Relaxed structures: Pm-3m Ti3AlC(111) on Fm-3m Cu(111)

3 cells of Ti3AlC(111) on 16 of Cu(111), with [11-2] along [10-1]; the film is strained by −1.0% and −1.0% in the plane and +1.0% along its normal. The learned potential PET-MAD placed the film on the substrate, for up to three pairs of terminations. DFT then relaxed up to 6 Å on each side of the interface, with the rest of the substrate held and the rest of the film rigid, and the same atoms of each slab alone.

The interface (15 Al, 15 C, 96 Cu and 45 Ti atoms), relaxed in r2SCAN+rVV10:
171
Lattice="10.0957 0 0 -5.0479 8.7432 0 0 0 38.4" pbc="T T F"
Cu 1.262 0.724 7.665
Cu 3.787 0.724 7.665
Cu 6.31 0.724 7.665
Cu 8.834 0.724 7.665
Cu 0.001 2.909 7.665
Cu 2.524 2.909 7.665
Cu 5.048 2.909 7.665
Cu 7.572 2.909 7.665
Cu -1.261 5.095 7.665
Cu 1.262 5.095 7.665
Cu 3.786 5.095 7.665
Cu 6.31 5.095 7.665
Cu -2.523 7.281 7.665
Cu 0.001 7.281 7.665
Cu 2.525 7.281 7.665
Cu 5.048 7.281 7.665
Cu 0 1.452 9.693
Cu 2.524 1.452 9.693
Cu 5.048 1.452 9.693
Cu 7.572 1.452 9.693
Cu -1.262 3.638 9.693
Cu 1.262 3.638 9.693
Cu 3.786 3.638 9.693
Cu 6.31 3.638 9.693
Cu -2.524 5.824 9.693
Cu 0 5.824 9.693
Cu 2.524 5.824 9.693
Cu 5.048 5.824 9.693
Cu -3.786 8.009 9.693
Cu -1.262 8.009 9.693
Cu 1.262 8.009 9.693
Cu 3.786 8.009 9.693
Cu 0.005 0.002 11.725
Cu 2.529 0.002 11.725
Cu 5.053 0.002 11.725
Cu 7.577 0.002 11.725
Cu -1.257 2.188 11.725
Cu 1.267 2.188 11.725
Cu 3.791 2.188 11.725
Cu 6.315 2.188 11.725
Cu -2.519 4.374 11.725
Cu 0.005 4.374 11.725
Cu 2.529 4.374 11.725
Cu 5.053 4.374 11.725
Cu -3.781 6.559 11.725
Cu -1.257 6.559 11.725
Cu 1.267 6.559 11.725
Cu 3.791 6.559 11.725
Cu 1.28 0.727 13.78
Cu 3.802 0.727 13.778
Cu 6.325 0.732 13.774
Cu 8.857 0.724 13.767
Cu 0.009 2.914 13.764
Cu 2.538 2.908 13.778
Cu 5.053 2.913 13.777
Cu 7.58 2.91 13.772
Cu -1.248 5.1 13.78
Cu 1.28 5.091 13.773
Cu 3.798 5.1 13.778
Cu 6.327 5.096 13.764
Cu -2.513 7.289 13.773
Cu 0.01 7.281 13.763
Cu 2.529 7.29 13.764
Cu 5.056 7.278 13.767
Cu 2.554 1.437 15.845
Cu 7.629 1.435 15.818
Cu 0.034 1.475 15.832
Cu 5.076 1.467 15.844
Cu -1.266 3.629 15.826
Cu 1.274 3.619 15.826
Cu 3.784 3.645 15.838
Cu 6.317 3.641 15.824
Cu -2.511 5.849 15.825
Cu 0.045 5.813 15.82
Cu 5.083 5.799 15.832
Cu 2.538 5.861 15.818
Cu -3.805 7.991 15.821
Cu -1.235 8.007 15.829
Cu 1.248 8.016 15.83
Cu 3.798 8.006 15.815
Cu 2.461 4.493 17.848
Cu 4.986 0.097 17.95
Cu 10.042 0.076 17.873
Cu 1.405 2.177 17.95
Cu 3.81 2.197 17.927
Cu 6.479 2.167 17.85
Cu -0.028 4.285 17.875
Cu 5.016 4.263 17.945
Cu -2.566 4.448 17.87
Cu -1.142 6.531 17.871
Cu 3.907 6.546 17.874
Cu -2.576 8.617 17.851
Cu 2.496 8.649 17.878
Cu -1.203 2.194 17.977
Cu 6.32 6.534 17.977
Cu 1.264 6.59 17.974
Ti 3.006 0.803 20.108
Ti 8.108 0.765 20.144
Al 0.409 2.216 20.129
Ti 5.434 2.215 20.104
Ti 2.984 3.611 20.107
Ti -1.985 3.663 20.145
Ti 0.41 5.205 20.14
Al 5.507 5.158 20.115
Ti -2.135 6.512 20.145
Ti 2.911 6.669 20.143
Ti 5.452 7.947 20.149
Al 0.467 8.014 20.131
C 7.149 2.212 21.255
C 2.14 5.107 21.254
C -2.911 8.063 21.256
Ti 1.278 0.762 22.48
Ti 6.337 0.75 22.487
Ti -1.265 2.218 22.514
Al 3.81 2.216 22.487
Ti 1.276 3.674 22.489
Ti 6.345 3.685 22.478
Al -1.237 5.13 22.487
Ti 3.816 5.146 22.476
Ti -3.749 6.608 22.515
Ti 1.299 6.565 22.512
Ti -1.233 8.039 22.483
Al 3.809 8.046 22.489
C 0.443 2.212 23.703
C 5.49 5.128 23.701
C 0.442 8.041 23.703
Ti -0.4 0.755 24.912
Ti 4.649 0.754 24.914
Ti 2.125 2.212 24.912
Al 7.172 2.211 24.912
Ti -0.398 3.668 24.914
Ti 4.648 3.67 24.912
Ti -2.923 5.126 24.912
Al 2.124 5.126 24.912
Ti -0.4 6.584 24.912
Ti 4.649 6.583 24.914
Al -2.924 8.04 24.912
Ti 2.125 8.04 24.912
C 3.808 2.213 26.111
C -1.24 5.127 26.111
C 3.808 8.041 26.111
Ti 2.967 0.753 27.319
Ti 8.015 0.756 27.321
Al 0.442 2.213 27.31
Ti 5.494 2.21 27.318
Ti -2.08 3.667 27.319
Ti 2.967 3.67 27.321
Ti 0.446 5.125 27.318
Al 5.49 5.127 27.31
Ti -2.081 6.585 27.321
Ti 2.967 6.582 27.319
Ti -4.602 8.039 27.318
Al 0.442 8.042 27.31
C 7.174 2.211 28.561
C 2.126 5.126 28.561
C -2.921 8.04 28.561
Al 3.809 2.213 29.633
Al -1.238 5.127 29.633
Al 3.809 8.042 29.633
Ti 6.314 0.729 29.797
Ti 1.269 0.778 29.795
Ti -1.213 2.209 29.8
Ti 1.266 3.643 29.797
Ti 6.317 3.692 29.795
Ti 3.835 5.124 29.8
Ti -3.782 6.558 29.797
Ti 1.269 6.607 29.795
Ti -1.213 8.038 29.8
C 0.443 2.209 30.813
C 5.491 5.123 30.813
C 0.443 8.038 30.813

The strained slab of Pm-3m Ti3AlC(111) alone (15 Al, 15 C and 45 Ti atoms), relaxed in r2SCAN+rVV10:
75
Lattice="10.0957 0 0 -5.0479 8.7432 0 0 0 24" pbc="T T F"
Al 0.436 2.221 6.553
Al 5.484 5.135 6.553
Al 0.437 8.05 6.553
Ti 2.963 0.768 6.716
Ti 8.012 0.758 6.713
Ti 5.477 2.221 6.714
Ti -2.085 3.682 6.716
Ti 2.965 3.673 6.713
Ti 0.43 5.136 6.714
Ti -2.083 6.588 6.713
Ti 2.964 6.596 6.716
Ti -4.619 8.05 6.714
C 7.166 2.217 7.862
C 2.118 5.131 7.861
C -2.93 8.046 7.862
Ti 1.278 0.764 9.072
Ti 6.324 0.757 9.073
Ti -1.243 2.22 9.072
Al 3.801 2.216 9.051
Ti 1.276 3.671 9.073
Ti 6.326 3.679 9.072
Al -1.247 5.131 9.051
Ti 3.804 5.134 9.072
Ti -3.772 6.585 9.072
Ti 1.279 6.593 9.072
Ti -1.243 8.049 9.072
Al 3.801 8.045 9.051
C 0.434 2.215 10.29
C 5.482 5.13 10.29
C 0.434 8.044 10.29
Ti -0.408 0.757 11.496
Ti 4.641 0.756 11.498
Ti 2.116 2.213 11.496
Al 7.163 2.213 11.496
Ti -0.407 3.67 11.498
Ti 4.64 3.671 11.496
Ti -2.932 5.128 11.496
Al 2.115 5.127 11.496
Ti -0.408 6.586 11.496
Ti 4.641 6.584 11.498
Al -2.933 8.041 11.496
Ti 2.116 8.042 11.496
C 3.799 2.214 12.696
C -1.248 5.129 12.696
C 3.799 8.043 12.696
Ti 2.959 0.754 13.904
Ti 8.007 0.758 13.905
Al 0.433 2.215 13.894
Ti 5.486 2.212 13.903
Ti -2.089 3.669 13.904
Ti 2.959 3.672 13.905
Ti 0.438 5.126 13.903
Al 5.481 5.129 13.894
Ti -2.089 6.586 13.905
Ti 2.959 6.583 13.904
Ti -4.61 8.041 13.903
Al 0.433 8.043 13.894
C 7.166 2.213 15.145
C 2.118 5.127 15.145
C -2.93 8.042 15.145
Al 3.801 2.214 16.217
Al -1.247 5.129 16.217
Al 3.801 8.043 16.217
Ti 6.306 0.731 16.381
Ti 1.261 0.779 16.38
Ti -1.221 2.211 16.384
Ti 1.258 3.645 16.381
Ti 6.309 3.694 16.38
Ti 3.827 5.125 16.384
Ti 1.261 6.608 16.38
Ti 6.306 6.559 16.381
Ti -1.221 8.04 16.384
C 0.434 2.211 17.397
C 5.482 5.125 17.397
C 0.434 8.039 17.397

The interface (15 Al, 15 C, 96 Cu and 45 Ti atoms), relaxed in r2SCAN+rVV10:
171
Lattice="10.0957 0 0 -5.0479 8.7432 0 0 0 35.84" pbc="T T F"
Cu 1.262 0.724 6.78
Cu 3.787 0.724 6.78
Cu 6.31 0.724 6.78
Cu 8.834 0.724 6.78
Cu 0.001 2.909 6.78
Cu 2.524 2.909 6.78
Cu 5.048 2.909 6.78
Cu 7.572 2.909 6.78
Cu -1.261 5.095 6.78
Cu 1.262 5.095 6.78
Cu 3.786 5.095 6.78
Cu 6.31 5.095 6.78
Cu -2.523 7.281 6.78
Cu 0.001 7.281 6.78
Cu 2.525 7.281 6.78
Cu 5.048 7.281 6.78
Cu 0 1.452 8.808
Cu 2.524 1.452 8.808
Cu 5.048 1.452 8.808
Cu 7.572 1.452 8.808
Cu -1.262 3.638 8.808
Cu 1.262 3.638 8.808
Cu 3.786 3.638 8.808
Cu 6.31 3.638 8.808
Cu -2.524 5.824 8.808
Cu 0 5.824 8.808
Cu 2.524 5.824 8.808
Cu 5.048 5.824 8.808
Cu -3.786 8.009 8.808
Cu -1.262 8.009 8.808
Cu 1.262 8.009 8.808
Cu 3.786 8.009 8.808
Cu 0.005 0.002 10.84
Cu 2.529 0.002 10.84
Cu 5.053 0.002 10.84
Cu 7.577 0.002 10.84
Cu -1.257 2.188 10.84
Cu 1.267 2.188 10.84
Cu 3.791 2.188 10.84
Cu 6.315 2.188 10.84
Cu -2.519 4.374 10.84
Cu 0.005 4.374 10.84
Cu 2.529 4.374 10.84
Cu 5.053 4.374 10.84
Cu -3.781 6.559 10.84
Cu -1.257 6.559 10.84
Cu 1.267 6.559 10.84
Cu 3.791 6.559 10.84
Cu 1.27 0.727 12.886
Cu 3.802 0.738 12.889
Cu 6.343 0.715 12.873
Cu 8.858 0.729 12.886
Cu 0.014 2.924 12.885
Cu 2.524 2.92 12.897
Cu 5.066 2.907 12.87
Cu 7.584 2.917 12.892
Cu -1.249 5.106 12.887
Cu 1.278 5.101 12.912
Cu 3.805 5.104 12.895
Cu 6.313 5.106 12.894
Cu -2.513 7.309 12.882
Cu -0.005 7.286 12.892
Cu 2.528 7.276 12.881
Cu 5.063 7.269 12.896
Cu 2.499 1.446 14.935
Cu 5.166 1.424 14.901
Cu 0.032 1.512 14.943
Cu 7.633 1.471 14.948
Cu 3.821 3.622 14.9
Cu 6.305 3.647 14.932
Cu -1.233 3.65 14.945
Cu -2.511 5.893 14.891
Cu 1.237 7.957 14.937
Cu 3.793 7.993 14.905
Cu 1.263 3.642 15.003
Cu 0.022 5.808 14.973
Cu 2.568 5.844 14.97
Cu 5.059 5.808 15.044
Cu -3.792 8.002 14.952
Cu -1.254 8.082 14.975
Cu 3.917 2.008 16.779
Cu -2.56 4.459 16.814
Cu -0.036 0.1 16.866
Cu 2.606 4.385 16.916
Cu -1.173 6.688 16.928
Cu 2.401 8.733 16.863
Cu -1.215 2.231 17.122
Cu 6.438 2.258 17.097
Cu 1.32 6.456 17.122
Cu 6.273 6.56 17.135
Cu -2.629 8.688 17.109
Cu 0.037 8.741 17.132
Cu 1.362 2.223 17.238
Cu -0.002 4.333 17.191
Cu 5.048 4.322 17.168
Cu 3.839 6.582 17.204
C 3.242 2.846 18.276
C -1.584 5.41 18.268
C 3.592 8.397 18.281
Ti 7.668 1.182 19.336
Ti 5.073 2.642 19.325
Ti 7.61 3.986 19.308
Ti -4.839 8.434 19.346
Ti 2.65 1.211 19.406
Al 0.059 2.669 19.449
Ti 2.498 4.215 19.441
Al 5.116 5.582 19.437
Ti -2.433 6.997 19.371
Ti 0.042 5.644 19.465
Ti 2.552 7.095 19.462
Al 0.07 8.481 19.553
C 6.754 2.607 20.563
C -3.231 8.479 20.601
C 1.719 5.637 20.657
Ti 0.914 1.2 21.809
Ti 5.954 1.201 21.837
Al 3.425 2.674 21.835
Ti 8.456 2.666 21.813
Ti 5.958 4.113 21.794
Al -1.632 5.56 21.838
Ti 3.426 5.591 21.847
Ti 5.964 7.044 21.834
Al 3.449 8.502 21.835
Ti 0.903 4.137 21.866
Ti 0.913 7.037 21.904
Ti -1.614 8.481 21.858
C 0.055 2.65 23.034
C 5.121 5.568 23.036
C 0.06 8.503 23.066
Ti 4.27 1.202 24.264
Ti 9.316 1.203 24.262
Ti 1.745 2.659 24.262
Al 6.792 2.659 24.262
Ti -0.778 4.116 24.264
Ti 4.269 4.117 24.262
Al 1.744 5.573 24.262
Ti 6.793 5.574 24.262
Ti -0.779 7.032 24.262
Ti 4.27 7.031 24.264
Al -3.304 8.488 24.262
Ti 1.745 8.488 24.262
C 3.428 2.66 25.458
C -1.62 5.574 25.458
C 3.428 8.489 25.458
Ti 2.591 1.207 26.658
Ti 7.64 1.202 26.656
Al 0.064 2.663 26.681
Ti 5.111 2.661 26.654
Ti 2.592 4.117 26.656
Ti 7.639 4.121 26.658
Ti 0.063 5.575 26.654
Al 5.112 5.578 26.681
Ti -2.456 7.031 26.656
Ti 2.591 7.035 26.658
Al 0.064 8.492 26.681
Ti 5.111 8.49 26.654
C 6.795 2.661 27.876
C 1.747 5.575 27.876
C -3.301 8.49 27.876
Ti 0.889 1.23 29.009
Ti 5.936 1.18 29.007
Ti 8.508 2.658 29.011
Ti 0.888 4.094 29.007
Ti 5.937 4.144 29.009
Ti 3.46 5.573 29.011
Ti 5.936 7.008 29.007
Ti 0.889 7.059 29.009
Ti -1.588 8.487 29.011
Al 3.432 2.663 29.151
Al -1.616 5.577 29.151
Al 3.432 8.492 29.151

The strained slab of Pm-3m Ti3AlC(111) alone (15 Al, 15 C and 45 Ti atoms), relaxed in r2SCAN+rVV10:
75
Lattice="10.0957 0 0 -5.0479 8.7432 0 0 0 24" pbc="T T F"
C 3.421 2.687 6.627
C -1.627 5.602 6.627
C 3.421 8.516 6.627
Ti 2.586 1.241 7.607
Ti 7.633 1.223 7.602
Ti 5.095 2.688 7.601
Ti 2.585 4.137 7.602
Ti 7.634 4.155 7.606
Ti 0.047 5.602 7.601
Ti -2.463 7.052 7.602
Ti 2.586 7.07 7.606
Ti 5.095 8.517 7.601
Al 0.057 2.689 7.746
Al 5.105 5.604 7.745
Al 0.057 8.518 7.746
C 6.787 2.689 8.829
C 1.739 5.603 8.829
C -3.309 8.517 8.829
Ti 0.907 1.218 10.093
Ti 5.954 1.246 10.094
Al 3.422 2.689 10.074
Ti 8.453 2.69 10.094
Ti 5.955 4.133 10.093
Ti 0.906 4.16 10.094
Al -1.626 5.603 10.074
Ti 3.405 5.604 10.094
Ti 0.907 7.047 10.093
Ti 5.954 7.074 10.094
Ti -1.643 8.519 10.094
Al 3.422 8.518 10.074
C 0.056 2.688 11.284
C 5.104 5.602 11.284
C 0.056 8.516 11.284
Ti 4.263 1.229 12.509
Ti 9.31 1.231 12.507
Ti 1.738 2.687 12.507
Al 6.785 2.687 12.507
Ti -0.785 4.144 12.509
Ti 4.262 4.145 12.507
Al 1.737 5.601 12.507
Ti 6.786 5.601 12.507
Ti -0.786 7.059 12.507
Ti 4.263 7.058 12.509
Al -3.311 8.515 12.507
Ti 1.738 8.516 12.507
C 3.421 2.688 13.703
C -1.627 5.602 13.703
C 3.421 8.517 13.703
Ti 2.584 1.234 14.903
Ti 7.633 1.23 14.9
Al 0.057 2.691 14.926
Ti 5.104 2.689 14.899
Ti 2.585 4.144 14.9
Ti 7.632 4.149 14.903
Ti 0.056 5.603 14.899
Al 5.105 5.605 14.926
Ti -2.463 7.059 14.9
Ti 2.584 7.063 14.903
Al 0.057 8.52 14.926
Ti 5.104 8.517 14.899
C 6.788 2.689 16.121
C 1.74 5.603 16.121
C -3.308 8.517 16.121
Ti 5.929 1.207 17.252
Ti 0.882 1.258 17.254
Ti 8.501 2.686 17.256
Ti 0.881 4.122 17.252
Ti 5.93 4.172 17.254
Ti 3.453 5.6 17.256
Ti 5.929 7.036 17.252
Ti 0.882 7.086 17.254
Ti -1.595 8.515 17.256
Al 3.425 2.691 17.396
Al -1.623 5.605 17.396
Al 3.425 8.519 17.396
